Relaxed structures from a DFT study of the reaction O-H* + Hf(NEt2)4 → O-Hf(NEt2)3* + HNEt2 (first ligand exchange) on hydroxylated α-Al2O3(0001), with 15.3 bridging OH per nm²

They can include metastable forms and reference structures, such as a clean host or a free molecule. Learned potentials proposed many of the starting structures, and made any amorphous part.

A molecule (C16H40HfN4), relaxed in r2SCAN+rVV10:
61
C16H40HfN4
Hf -0.116 0.105 0.058
C 3.075 0.26 2.693
C 2.567 1.125 1.54
N 1.853 0.378 0.522
C 2.705 -0.398 -0.377
C 3.469 0.434 -1.404
H 2.242 -0.248 3.183
H 3.772 -0.503 2.344
H 3.595 0.869 3.436
H 1.897 1.89 1.942
H 3.413 1.674 1.102
H 3.406 -1.023 0.195
H 2.073 -1.114 -0.924
H 2.77 0.96 -2.056
H 4.112 1.173 -0.924
H 4.103 -0.205 -2.023
C 0.594 -3.875 -0.49
C 0.372 -2.938 0.695
N -0.554 -1.851 0.41
C -1.958 -2.244 0.447
C -2.536 -2.33 1.856
H 1.285 -4.68 -0.227
H 1.01 -3.326 -1.337
H -0.34 -4.335 -0.818
H 0.023 -3.523 1.559
H 1.332 -2.507 0.996
H -2.099 -3.202 -0.073
H -2.546 -1.515 -0.126
H -2.498 -1.349 2.332
H -1.973 -3.031 2.475
H -3.577 -2.664 1.834
C -0.62 2.625 3.045
C -0.974 1.242 2.503
N -1.442 1.228 1.126
C -2.687 1.939 0.93
C -3.34 1.616 -0.403
H 0.071 3.138 2.372
H -1.512 3.244 3.143
H -0.156 2.55 4.031
H -1.719 0.776 3.17
H -0.079 0.595 2.579
H -2.539 3.028 0.999
H -3.385 1.68 1.746
H -3.583 0.553 -0.469
H -4.263 2.185 -0.523
H -2.676 1.854 -1.236
C 0.238 2.757 -1.699
C -0.119 1.622 -2.648
N -0.421 0.382 -1.951
C -0.944 -0.643 -2.843
C 0.079 -1.197 -3.833
H -0.586 2.978 -1.016
H 0.466 3.666 -2.258
H 1.119 2.509 -1.099
H -0.992 1.92 -3.253
H 0.708 1.491 -3.363
H -1.805 -0.241 -3.404
H -1.323 -1.47 -2.236
H -0.358 -2.003 -4.427
H 0.945 -1.596 -3.3
H 0.432 -0.431 -4.525

A slab (Al49C16H61HfN4O84), relaxed in r2SCAN+rVV10 with the first 35 atoms held:
215
Lattice="12.5758 0 0 -6.2879 10.891 0 0 0 27.5" pbc="T T F"
Al 0.001 0 6
Al 8.085 1.556 6
Al 3.594 3.112 6
Al -0.897 4.668 6
Al 7.187 6.224 6
Al 2.696 7.78 6
Al -1.796 9.335 6
O 11.002 0.59 6.137
O 1.299 1.069 6.137
O 3.871 1.453 6.137
O 6.511 2.146 6.137
O 9.383 2.625 6.137
O -0.621 3.009 6.137
O 2.019 3.702 6.137
O 4.892 4.181 6.137
O 7.464 4.565 6.137
O -2.472 5.258 6.137
O 0.401 5.737 6.137
O 2.972 6.121 6.137
O 5.612 6.814 6.137
O -4.091 7.293 6.137
O -1.519 7.677 6.137
O 1.121 8.369 6.137
O 3.994 8.848 6.137
O 6.565 9.233 6.137
O -3.37 9.925 6.137
O -0.498 10.404 6.137
O 2.074 10.789 6.137
Al 5.391 1.038 7.002
Al 0.899 2.594 7.002
Al 8.984 4.149 7.002
Al 4.492 5.705 7.002
Al 0.001 7.261 7.002
Al -4.491 8.817 7.002
Al 3.594 10.373 7.002
Al 2.695 0.519 7.281
Al 10.78 2.075 7.281
Al 6.289 3.631 7.28
Al 1.797 5.187 7.281
Al -2.694 6.742 7.281
Al 5.39 8.298 7.281
Al 0.899 9.854 7.28
O 4.275 0.066 8.28
O 6.789 0.559 8.278
O 9.598 0.932 8.279
O -0.216 1.621 8.281
O 2.297 2.115 8.279
O 5.106 2.488 8.279
O 7.868 3.177 8.28
O 10.383 3.671 8.279
O 0.615 4.045 8.28
O 3.377 4.732 8.28
O 5.89 5.226 8.277
O 8.7 5.601 8.278
O -1.114 6.289 8.281
O 1.398 6.783 8.277
O 4.208 7.156 8.278
O 6.97 7.845 8.28
O -3.092 8.339 8.278
O -0.284 8.713 8.278
O 2.478 9.4 8.28
O 4.993 9.894 8.278
O -4.775 10.268 8.28
Al 8.086 1.555 9.15
Al 3.594 3.111 9.15
Al 7.187 6.222 9.149
Al -1.795 9.335 9.149
Al -0.896 4.666 9.154
Al 2.696 7.777 9.151
Al -6.287 10.89 9.152
Al 5.387 1.039 9.61
Al 0.897 2.595 9.612
Al 8.983 4.15 9.611
Al 4.487 5.707 9.611
Al -0.003 7.26 9.611
Al -4.494 8.818 9.611
Al 3.591 10.373 9.61
O 8.36 0.121 10.463
O 11.186 0.478 10.468
O 1.112 0.965 10.469
O 3.869 1.675 10.464
O 6.695 2.033 10.468
O 9.195 2.518 10.463
O -0.619 3.234 10.467
O 2.203 3.588 10.471
O 4.707 4.075 10.464
O 7.464 4.788 10.462
O -2.286 5.146 10.468
O 0.214 5.634 10.47
O 2.963 6.341 10.458
O 5.799 6.701 10.463
O 8.298 7.188 10.465
O -1.521 7.901 10.462
O 1.302 8.256 10.469
O 3.804 8.744 10.462
O 6.564 9.456 10.465
O -3.188 9.815 10.469
O -0.685 10.302 10.464
Al 2.695 0.518 11.388
Al 10.779 2.075 11.382
Al 6.292 3.629 11.383
Al 1.795 5.184 11.395
Al -2.693 6.74 11.384
Al 5.388 8.297 11.385
Al 0.899 9.853 11.38
Al 12.553 0.022 11.726
Al 8.062 1.575 11.723
Al 3.575 3.13 11.718
Al -0.913 4.689 11.73
Al 7.166 6.245 11.719
Al 2.668 7.796 11.722
Al -1.819 9.354 11.718
O 4.216 7.315 12.533
O 6.941 0.441 12.615
O 9.604 1.097 12.566
O -0.425 1.546 12.63
O 2.453 1.999 12.613
H 0.322 2.168 12.65
O 5.116 2.653 12.567
O 7.663 3.097 12.628
O 10.519 3.556 12.593
H 8.419 3.709 12.646
O 0.625 4.226 12.589
O 3.185 4.658 12.618
O 6.044 5.109 12.606
H 3.934 5.279 12.613
O 8.705 5.768 12.57
O -1.323 6.214 12.63
O 1.558 6.666 12.628
O 6.762 7.763 12.631
O -2.946 8.222 12.604
O -0.275 8.882 12.564
O 2.271 9.322 12.625
O 5.14 9.779 12.609
H 3.027 9.935 12.642
O -4.77 10.438 12.574
O -2.217 10.873 12.634
H 4.824 0.597 12.651
H -0.568 6.827 12.652
H 7.515 8.379 12.655
H 7.355 0.148 13.431
H 2.858 1.71 13.434
H -1.683 3.269 13.429
H 6.445 4.818 13.428
H 1.969 6.365 13.447
H -2.554 7.929 13.43
H 5.524 9.483 13.439
H 9.779 1.349 13.473
H 5.291 2.896 13.475
H 0.797 4.515 13.493
H 8.868 6.038 13.473
H 4.37 7.487 13.461
H -0.11 9.19 13.455
H -4.611 10.707 13.478
H 3.278 3.692 14.823
H 3.806 8.783 14.796
H 1.023 2.718 14.928
H -0.824 3.895 14.934
H 4.53 5.473 14.861
H 5.438 6.959 14.9
H -1.721 9.096 14.917
H 0.431 7.815 15.018
H -0.83 5.614 15.232
C 4.808 6.303 15.518
C 2.941 3.218 15.748
C -0.539 4.657 15.673
H 3.319 2.191 15.785
C 1.424 3.245 15.808
N 0.916 4.614 15.834
H -1.942 7.547 15.772
C -1.447 8.521 15.805
C 3.702 8.47 15.848
H 0.531 9.363 15.834
C 0.069 8.362 15.906
N 3.601 7.012 15.953
H 2.751 8.904 16.174
H 6.536 5.231 16.272
H 5.808 8.744 16.339
H 4.818 10.19 16.526
H 3.383 3.742 16.604
H 1.081 2.675 16.689
H -2.413 4.402 16.728
C 5.664 5.765 16.662
H -1.842 9.07 16.662
C 4.828 9.105 16.658
Hf 1.894 6.191 16.77
C -1.342 4.414 16.948
N 0.527 7.653 17.095
H 5.094 5.071 17.283
H 6.019 6.57 17.308
H -1.087 3.456 17.407
H -1.154 5.208 17.676
H 4.719 8.889 17.724
H 0.398 10.34 17.914
C 0.112 8.225 18.368
H -0.983 8.289 18.43
H 0.951 4.123 18.595
N 2.436 5.571 18.628
H 1.806 9.548 18.63
C 0.715 9.599 18.651
H 3.161 2.921 18.832
H 3.983 6.932 18.806
H 0.419 7.528 19.151
C 1.722 4.48 19.285
C 3.506 6.165 19.421
H 4.293 5.425 19.635
H 0.406 9.96 19.634
C 2.601 3.299 19.69
H 1.984 2.488 20.082
H 1.182 4.845 20.172
H 3.317 3.572 20.467
H 2.288 7.556 20.556
C 3.047 6.792 20.734
H 3.893 7.263 21.241
H 2.628 6.051 21.417

A slab (Al49C16H61HfN4O84), relaxed in r2SCAN+rVV10 with the first 35 atoms held:
215
Lattice="12.5758 0 0 -6.2879 10.891 0 0 0 27.5" pbc="T T F"
Al 0.001 0 6
Al 8.085 1.556 6
Al 3.594 3.112 6
Al -0.897 4.668 6
Al 7.187 6.224 6
Al 2.696 7.78 6
Al -1.796 9.335 6
O 11.002 0.59 6.137
O 1.299 1.069 6.137
O 3.871 1.453 6.137
O 6.511 2.146 6.137
O 9.383 2.625 6.137
O -0.621 3.009 6.137
O 2.019 3.702 6.137
O 4.892 4.181 6.137
O 7.464 4.565 6.137
O -2.472 5.258 6.137
O 0.401 5.737 6.137
O 2.972 6.121 6.137
O 5.612 6.814 6.137
O -4.091 7.293 6.137
O -1.519 7.677 6.137
O 1.121 8.369 6.137
O 3.994 8.848 6.137
O 6.565 9.233 6.137
O -3.37 9.925 6.137
O -0.498 10.404 6.137
O 2.074 10.789 6.137
Al 5.391 1.038 7.002
Al 0.899 2.594 7.002
Al 8.984 4.149 7.002
Al 4.492 5.705 7.002
Al 0.001 7.261 7.002
Al -4.491 8.817 7.002
Al 3.594 10.373 7.002
Al 2.695 0.519 7.28
Al 10.78 2.075 7.281
Al 6.289 3.631 7.281
Al 1.797 5.187 7.281
Al -2.694 6.742 7.281
Al 5.39 8.298 7.281
Al 0.899 9.854 7.28
O 4.275 0.066 8.279
O 6.789 0.559 8.278
O 9.598 0.933 8.279
O -0.216 1.621 8.28
O 2.298 2.115 8.279
O 5.107 2.489 8.279
O 7.868 3.177 8.28
O 10.382 3.671 8.278
O 0.616 4.044 8.279
O 3.376 4.733 8.282
O 5.89 5.226 8.278
O 8.699 5.6 8.279
O -1.114 6.289 8.28
O 1.399 6.782 8.278
O 4.207 7.156 8.28
O 6.97 7.845 8.28
O -3.093 8.338 8.277
O -0.283 8.712 8.278
O 2.479 9.401 8.28
O 4.992 9.894 8.278
O -4.775 10.268 8.278
Al 0.001 -0.001 9.15
Al -0.896 4.666 9.15
Al -1.795 9.334 9.148
Al 8.086 1.555 9.151
Al 3.595 3.11 9.151
Al 7.187 6.222 9.151
Al 2.695 7.778 9.152
Al 5.389 1.038 9.61
Al 0.897 2.595 9.611
Al 8.981 4.151 9.611
Al 4.487 5.707 9.613
Al -0.002 7.261 9.612
Al -4.494 8.816 9.611
Al 3.591 10.372 9.611
O 8.361 0.12 10.466
O 11.185 0.477 10.467
O 1.112 0.965 10.464
O 3.871 1.677 10.461
O 6.696 2.033 10.468
O 9.196 2.52 10.465
O -0.623 3.232 10.461
O 2.202 3.588 10.474
O 4.705 4.077 10.467
O 7.462 4.788 10.464
O -2.289 5.146 10.468
O 0.214 5.63 10.467
O 2.967 6.343 10.466
O 5.797 6.701 10.466
O 8.298 7.187 10.465
O -1.523 7.899 10.461
O 1.306 8.259 10.466
O 3.806 8.744 10.467
O 6.563 9.456 10.464
O -3.187 9.814 10.464
O -0.685 10.301 10.462
Al 2.696 0.516 11.38
Al 10.78 2.073 11.383
Al 6.29 3.63 11.384
Al 1.797 5.185 11.399
Al -2.695 6.741 11.389
Al 5.391 8.297 11.387
Al 0.899 9.852 11.385
Al 12.554 0.019 11.721
Al 8.064 1.575 11.723
Al 3.574 3.133 11.722
Al -0.919 4.687 11.719
Al 7.164 6.245 11.723
Al 2.674 7.797 11.725
Al -1.821 9.353 11.715
O 6.94 0.443 12.614
H 4.831 0.591 12.645
O 9.605 1.102 12.572
O -0.422 1.546 12.619
O 2.464 1.988 12.615
H 0.326 2.167 12.642
O 5.117 2.654 12.566
O 7.665 3.101 12.625
O -2.044 3.555 12.603
H 8.416 3.72 12.633
O 0.617 4.212 12.576
O 3.173 4.654 12.631
O 6.041 5.111 12.613
H 3.921 5.274 12.645
O 8.705 5.767 12.569
O -1.32 6.208 12.628
O 1.533 6.674 12.6
H -0.566 6.823 12.645
O 4.221 7.32 12.555
O 6.764 7.765 12.629
O -2.951 8.225 12.599
O -0.278 8.881 12.554
O 2.273 9.318 12.635
O 5.141 9.781 12.612
O -4.769 10.438 12.568
O -2.215 10.873 12.629
H 7.518 8.379 12.652
H 3.028 9.931 12.656
H 7.338 0.152 13.438
H 2.907 1.668 13.406
H -1.658 3.265 13.434
H 6.443 4.825 13.437
H -2.584 7.971 13.449
H 5.532 9.493 13.441
H 9.769 1.368 13.477
H 5.293 2.909 13.471
H 0.761 4.471 13.487
H 8.872 6.024 13.476
H 1.838 6.434 13.478
H 4.397 7.536 13.469
H -0.134 9.142 13.463
H -4.617 10.711 13.473
H 1.751 2.902 14.701
H 8.904 3.022 14.855
H -2.132 4.992 14.865
H 0.918 8.369 14.935
H 3.259 6.26 15.037
H -1.398 7.378 15.008
H -0.339 1.43 15.098
H 2.125 4.513 15.231
H 3.069 8.02 15.17
H -1.411 9.145 15.241
H 4.085 3.109 15.538
H 1.245 0.82 15.557
C 1.961 3.495 15.598
H 8.908 5.337 15.637
H 10.428 2.677 15.711
C 9.507 3.267 15.735
C 3.272 7.104 15.732
C -1.098 8.191 15.676
C -2.735 4.759 15.753
C 0.267 1.113 15.949
C 0.406 8.154 15.886
H 4.281 7.175 16.146
C 3.254 3.004 16.242
H 12.391 0.224 16.394
N 0.854 6.883 16.422
H 3.195 1.953 16.532
N 0.805 3.516 16.483
H 8.954 2.97 16.627
H -1.629 8.063 16.621
H 0.699 8.967 16.575
C 2.249 6.92 16.852
C 0.41 2.209 17.003
N -2.047 5.224 16.954
H 3.49 3.586 17.137
Hf -0.024 5.22 17.239
H 2.483 5.983 17.386
H -0.552 2.332 17.521
H -3.476 6.678 17.463
H 2.39 7.725 17.594
H 1.119 1.858 17.77
H 7.915 4.527 17.861
C -2.928 5.844 17.934
C 8.634 4.908 18.588
H -2.31 6.29 18.722
H 9.141 4.055 19.046
H 0.093 7.39 19.117
N 0.272 5.328 19.254
H 8.073 5.436 19.363
H 0.522 3.291 19.538
C 0.245 6.634 19.899
H 2.393 6.882 20.044
C 0.489 4.2 20.147
H 1.474 4.265 20.632
H -0.624 6.725 20.57
C 1.51 6.986 20.678
H -1.575 3.971 20.761
H 1.46 8.016 21.037
C -0.585 4.036 21.219
H 1.641 6.34 21.548
H -0.411 3.127 21.798
H -0.592 4.875 21.917

A slab (Al49C16H61HfN4O84), relaxed in r2SCAN+rVV10 with the first 35 atoms held:
215
Lattice="12.5758 0 0 -6.2879 10.891 0 0 0 27.5" pbc="T T F"
Al 0.001 0 6
Al 8.085 1.556 6
Al 3.594 3.112 6
Al -0.897 4.668 6
Al 7.187 6.224 6
Al 2.696 7.78 6
Al -1.796 9.335 6
O 11.002 0.59 6.137
O 1.299 1.069 6.137
O 3.871 1.453 6.137
O 6.511 2.146 6.137
O 9.383 2.625 6.137
O -0.621 3.009 6.137
O 2.019 3.702 6.137
O 4.892 4.181 6.137
O 7.464 4.565 6.137
O -2.472 5.258 6.137
O 0.401 5.737 6.137
O 2.972 6.121 6.137
O 5.612 6.814 6.137
O -4.091 7.293 6.137
O -1.519 7.677 6.137
O 1.121 8.369 6.137
O 3.994 8.848 6.137
O 6.565 9.233 6.137
O -3.37 9.925 6.137
O -0.498 10.404 6.137
O 2.074 10.789 6.137
Al 5.391 1.038 7.002
Al 0.899 2.594 7.002
Al 8.984 4.149 7.002
Al 4.492 5.705 7.002
Al 0.001 7.261 7.002
Al -4.491 8.817 7.002
Al 3.594 10.373 7.002
Al 2.695 0.52 7.28
Al 10.781 2.075 7.281
Al 6.288 3.631 7.28
Al 1.797 5.187 7.283
Al -2.695 6.741 7.28
Al 5.39 8.298 7.281
Al 0.9 9.854 7.28
O 4.277 0.064 8.28
O 6.789 0.556 8.279
O 9.599 0.933 8.276
O -0.215 1.625 8.28
O 2.298 2.118 8.278
O 5.107 2.487 8.277
O 7.868 3.176 8.279
O 10.381 3.67 8.278
O 0.613 4.048 8.282
O 3.375 4.733 8.28
O 5.889 5.227 8.275
O 8.697 5.6 8.277
O -1.115 6.289 8.283
O 1.397 6.782 8.28
O 4.206 7.156 8.279
O 6.97 7.846 8.278
O -3.092 8.336 8.279
O -0.285 8.711 8.28
O 2.48 9.4 8.28
O 4.995 9.896 8.278
O -4.772 10.269 8.278
Al 8.089 1.554 9.148
Al 7.183 6.221 9.148
Al -1.797 9.332 9.146
Al 0.005 0.004 9.151
Al 3.594 3.112 9.151
Al -0.9 4.666 9.154
Al 2.696 7.777 9.155
Al 5.388 1.037 9.609
Al 0.9 2.602 9.617
Al 8.975 4.147 9.609
Al 4.484 5.707 9.614
Al -0.001 7.259 9.609
Al -4.496 8.819 9.608
Al 3.602 10.372 9.609
O 8.368 0.122 10.456
O 11.19 0.486 10.464
O 1.116 0.967 10.465
O 3.871 1.673 10.459
O 6.695 2.029 10.465
O 9.194 2.519 10.464
O -0.619 3.238 10.471
O 2.196 3.597 10.478
O 4.706 4.072 10.458
O 7.456 4.786 10.458
O -2.295 5.143 10.463
O 0.203 5.643 10.485
O 2.968 6.343 10.47
O 5.795 6.705 10.464
O 8.289 7.186 10.459
O -1.522 7.89 10.477
O 1.307 8.26 10.463
O 3.817 8.741 10.463
O 6.57 9.461 10.463
O -3.181 9.812 10.464
O -0.678 10.291 10.469
Al 2.703 0.516 11.385
Al 10.778 2.075 11.388
Al 6.285 3.626 11.383
Al 1.787 5.204 11.433
Al -2.73 6.726 11.376
Al 5.404 8.307 11.401
Al 0.923 9.851 11.358
Al -0.014 0.029 11.722
Al 8.059 1.574 11.72
Al 3.571 3.141 11.716
Al -0.922 4.688 11.726
Al 7.142 6.243 11.72
Al 2.722 7.788 11.729
Al -1.814 9.344 11.711
O 6.933 0.423 12.596
H 4.833 0.594 12.646
O 9.598 1.099 12.572
O -0.421 1.549 12.631
O 2.458 1.99 12.594
O 5.11 2.647 12.562
O 7.653 3.09 12.63
O 10.519 3.553 12.596
O 0.605 4.262 12.614
O 3.17 4.659 12.616
O 6.025 5.105 12.596
O 8.673 5.756 12.561
O 4.25 7.322 12.56
O 6.774 7.771 12.629
O -2.959 8.227 12.59
H 7.532 8.38 12.645
O -0.26 8.827 12.587
O 2.284 9.324 12.607
O 5.135 9.796 12.582
H 3.031 9.947 12.627
O -4.763 10.441 12.571
O -2.199 10.858 12.633
H 0.325 2.174 12.652
H 8.405 3.706 12.653
H 3.896 5.304 12.651
O -1.408 6.181 12.652
O 1.618 6.69 12.663
H -0.794 6.918 12.721
H 0.826 7.233 12.745
H 7.322 0.165 13.436
H 2.843 1.712 13.428
H -1.676 3.286 13.436
H 6.404 4.825 13.432
H -0.117 9.233 13.446
H 5.444 9.525 13.448
H 9.761 1.369 13.476
H 5.29 2.898 13.468
H 0.775 4.61 13.496
H 8.864 5.994 13.467
H 4.335 7.459 13.505
H -2.666 7.986 13.472
H -4.611 10.709 13.478
H 1.055 2.675 14.748
H 4.384 4.451 14.705
H 2.59 3.472 14.799
H -0.734 7.876 14.779
H 3.836 9.152 14.92
H 5.709 6.503 15.11
H 1.337 9.764 15.086
H -1.434 4.357 15.162
H -0.498 6.223 15.225
H 5.537 8.764 15.288
H -0.414 10.053 15.289
H -0.979 2.654 15.378
C 1.777 3.128 15.439
H 5.951 4.069 15.459
C 4.982 4.556 15.612
H -2.783 6.929 15.748
C -0.646 7.218 15.652
C 4.576 9.063 15.72
H 2.789 1.249 15.839
C 0.547 9.997 15.809
C -1.209 3.586 15.903
C 5.169 6.024 15.943
N 1.198 4.296 16.085
H 7.022 0.098 16.227
N 3.91 6.694 16.213
H 4.712 10.048 16.175
C 2.278 2.044 16.394
H 4.482 4.024 16.425
C -1.971 7.249 16.408
N 0.543 7.567 16.426
H 10.467 3.418 16.501
Hf 1.974 6.12 16.65
C 4.123 8.032 16.749
C -0.048 4.016 16.798
H 5.828 6.12 16.825
H -2.218 8.249 16.768
H 1.461 1.577 16.949
C 0.539 8.937 16.912
H 2.984 2.45 17.123
H 3.187 8.391 17.201
H -0.345 4.92 17.345
H -1.957 6.574 17.266
H 1.42 9.085 17.541
H 0.104 3.255 17.579
H 4.849 7.993 17.579
H -0.32 9.112 17.576
H 3.615 4.668 18.346
N 2.059 6.011 18.686
H -0.667 6.493 19.109
C 3.046 5.073 19.196
H 1.753 3.346 19.38
H 1.362 7.845 19.436
C 1.382 6.784 19.716
H 3.789 5.599 19.818
C 2.469 3.902 19.989
C -0.052 6.346 19.999
H 3.262 3.22 20.307
H -0.1 5.291 20.272
H 1.968 6.734 20.644
H -0.488 6.937 20.809
H 1.954 4.252 20.885

A slab (Al49C16H61HfN4O84), relaxed in r2SCAN+rVV10 with the first 35 atoms held:
215
Lattice="12.5758 0 0 -6.2879 10.891 0 0 0 27.5" pbc="T T F"
Al 0.001 0 6
Al 8.085 1.556 6
Al 3.594 3.112 6
Al -0.897 4.668 6
Al 7.187 6.224 6
Al 2.696 7.78 6
Al -1.796 9.335 6
O 11.002 0.59 6.137
O 1.299 1.069 6.137
O 3.871 1.453 6.137
O 6.511 2.146 6.137
O 9.383 2.625 6.137
O -0.621 3.009 6.137
O 2.019 3.702 6.137
O 4.892 4.181 6.137
O 7.464 4.565 6.137
O -2.472 5.258 6.137
O 0.401 5.737 6.137
O 2.972 6.121 6.137
O 5.612 6.814 6.137
O -4.091 7.293 6.137
O -1.519 7.677 6.137
O 1.121 8.369 6.137
O 3.994 8.848 6.137
O 6.565 9.233 6.137
O -3.37 9.925 6.137
O -0.498 10.404 6.137
O 2.074 10.788 6.137
Al 5.39 1.038 7.002
Al 0.899 2.594 7.002
Al 8.984 4.149 7.002
Al 4.492 5.705 7.002
Al 0.001 7.261 7.002
Al -4.49 8.817 7.002
Al 3.594 10.373 7.002
Al 2.696 0.519 7.281
Al 10.78 2.075 7.281
Al 6.289 3.631 7.28
Al 1.798 5.187 7.281
Al -2.694 6.743 7.281
Al 5.39 8.298 7.281
Al 0.899 9.854 7.281
O 4.275 0.066 8.281
O 6.789 0.559 8.278
O 9.598 0.933 8.279
O -0.216 1.621 8.281
O 2.298 2.115 8.278
O 5.106 2.489 8.278
O 7.869 3.177 8.28
O 10.382 3.671 8.278
O 0.615 4.044 8.278
O 3.377 4.733 8.28
O 5.891 5.227 8.278
O 8.7 5.6 8.279
O -1.115 6.288 8.28
O 1.399 6.782 8.278
O 4.208 7.156 8.279
O 6.97 7.845 8.281
O -3.093 8.339 8.279
O -0.284 8.712 8.278
O 2.479 9.401 8.28
O 4.993 9.894 8.279
O -4.774 10.268 8.28
Al 8.085 1.554 9.15
Al 3.594 3.11 9.149
Al 2.695 7.779 9.15
Al 0.002 -0.001 9.152
Al -0.896 4.667 9.151
Al 7.188 6.223 9.151
Al -1.795 9.333 9.151
Al 5.388 1.037 9.612
Al 0.897 2.594 9.612
Al 8.981 4.15 9.611
Al 4.488 5.707 9.61
Al -0.003 7.262 9.612
Al -4.493 8.818 9.613
Al 3.591 10.373 9.612
O 8.361 0.12 10.464
O 11.186 0.478 10.47
O 1.112 0.965 10.468
O 3.87 1.677 10.466
O 6.694 2.034 10.465
O 9.197 2.519 10.465
O -0.621 3.232 10.463
O 2.204 3.59 10.467
O 4.707 4.076 10.464
O 7.462 4.788 10.464
O -2.29 5.146 10.47
O 0.211 5.63 10.464
O 2.969 6.344 10.46
O 5.796 6.701 10.469
O 8.297 7.187 10.465
O -1.523 7.899 10.461
O 1.306 8.259 10.464
O 3.808 8.743 10.465
O 6.565 9.457 10.466
O -3.187 9.816 10.468
O -0.685 10.298 10.467
Al 2.696 0.518 11.391
Al 10.782 2.074 11.386
Al 6.289 3.628 11.384
Al 1.796 5.185 11.386
Al -2.695 6.742 11.387
Al 5.391 8.298 11.387
Al 0.899 9.851 11.391
Al 12.554 0.021 11.724
Al 8.064 1.574 11.72
Al 3.574 3.131 11.717
Al -0.918 4.689 11.721
Al 7.163 6.244 11.721
Al 2.673 7.796 11.719
Al -1.818 9.355 11.722
O 6.934 0.446 12.598
O 9.604 1.101 12.571
O -0.422 1.542 12.631
O 2.446 2.004 12.607
O 5.113 2.656 12.572
O 7.665 3.1 12.62
O -2.04 3.553 12.604
H 8.415 3.719 12.618
O 0.622 4.216 12.574
O 3.179 4.66 12.614
O 6.043 5.109 12.614
H 3.928 5.281 12.628
O 8.702 5.769 12.574
O -1.323 6.209 12.633
O 1.533 6.669 12.588
O 4.216 7.32 12.562
O 6.764 7.765 12.631
O -2.951 8.225 12.596
H 7.519 8.379 12.648
O -0.278 8.876 12.564
O 2.274 9.315 12.629
O 5.141 9.778 12.613
O -4.77 10.44 12.577
O -2.219 10.875 12.634
H 4.824 0.597 12.655
H 0.331 2.158 12.654
H -0.571 6.827 12.652
H 3.026 9.931 12.657
H 7.295 0.171 13.443
H 2.826 1.736 13.447
H -1.635 3.262 13.426
H 6.456 4.821 13.433
H 1.863 6.404 13.45
H -2.582 7.952 13.44
H 5.54 9.491 13.437
H 9.766 1.366 13.477
H 5.281 2.926 13.475
H 0.785 4.466 13.484
H 8.845 6.052 13.477
H 4.382 7.569 13.471
H -0.111 9.077 13.485
H -4.611 10.721 13.477
H 9.047 3.88 14.69
H 2.723 3.875 14.787
H 3.307 6.068 14.884
H -1.437 5.088 15.009
H 1.282 9.524 14.974
H 2.318 7.507 15.126
H -1.835 9.297 15.071
H -2.636 6.896 15.194
H -0.053 10.671 15.273
H -1.189 3.41 15.45
H -3.928 8.087 15.446
H 1.175 3.347 15.459
C 2.223 3.545 15.701
C 9.365 4.091 15.712
C 2.834 6.697 15.655
C 0.772 10.122 15.738
C -1.704 4.337 15.767
C -3.004 7.681 15.864
H 4.643 7.876 15.918
H 2.674 2.601 16.024
C -1.949 8.76 16.026
H 8.815 4.96 16.079
H 1.485 10.862 16.113
H 9.08 3.236 16.329
N 1.849 5.924 16.396
C 3.928 7.314 16.527
N -0.69 8.21 16.485
H -2.309 9.517 16.746
C 2.32 4.598 16.801
H -3.23 7.204 16.82
C 0.263 9.243 16.877
N -1.214 4.781 17.066
H 4.489 6.551 17.068
H 11.154 1.952 17.161
H 3.355 4.662 17.167
Hf 0.027 6.406 17.174
H 3.494 7.999 17.259
H 1.132 8.761 17.358
H 1.731 4.263 17.666
H -0.179 9.892 17.652
H 0.094 2.494 17.884
C -0.991 2.472 18.019
C -1.547 3.886 18.169
H 9.94 3.826 18.307
H 11.363 1.88 18.909
H -1.147 4.328 19.085
H 2.41 6.152 19.232
N 0.39 6.575 19.163
H -1.632 7.054 19.234
C 1.588 6.305 19.938
C -0.777 7 19.926
H -0.376 9.127 19.895
H 1.221 4.195 20.259
H 1.873 7.178 20.544
C -0.63 8.351 20.619
H -1.063 6.238 20.667
C 1.473 5.082 20.845
H -1.561 8.632 21.117
H 2.416 4.896 21.363
H 0.153 8.327 21.378
H 0.703 5.214 21.607
